Relaxed structures: Cu5Sn4 with Ni on 7 of 15 Cu sites

The cell and atoms relaxed within their starting symmetry. The learned potential PET-MAD chose the sites of any additives.

The crystal (Cu8Ni7Sn12), relaxed in r2SCAN:
27
Lattice="7.111 -0.009 0.0073 -3.5633 6.1911 0.0064 0.0102 -0.0786 10.2104" pbc="T T T"
Sn 1.001 2.121 0.013
Ni -1.261 6.129 0.081
Cu 3.411 2.002 1.308
Cu -0.198 4.091 1.272
Cu 3.489 6.116 1.301
Ni 4.557 3.996 2.504
Sn 5.915 1.892 2.638
Sn 2.057 4.183 2.642
Sn 2.292 0.009 2.72
Cu 3.427 2.068 3.848
Ni -0.198 4.094 3.846
Ni 3.454 6.117 3.857
Sn 0.979 2.058 4.968
Sn 1.071 6.115 5.046
Sn 4.613 4.125 5.145
Cu 3.378 2.033 6.342
Cu 6.988 -0.001 6.372
Cu -0.139 4.096 6.393
Ni 1 2.102 7.58
Sn 2.357 4.202 7.736
Sn -1.274 6.099 7.659
Sn 5.613 1.921 7.751
Ni 7.069 -0.035 8.931
Ni 3.339 1.97 8.927
Cu -0.139 4.065 8.93
Sn 4.477 3.927 10.089
Sn 4.802 -0.034 10.155
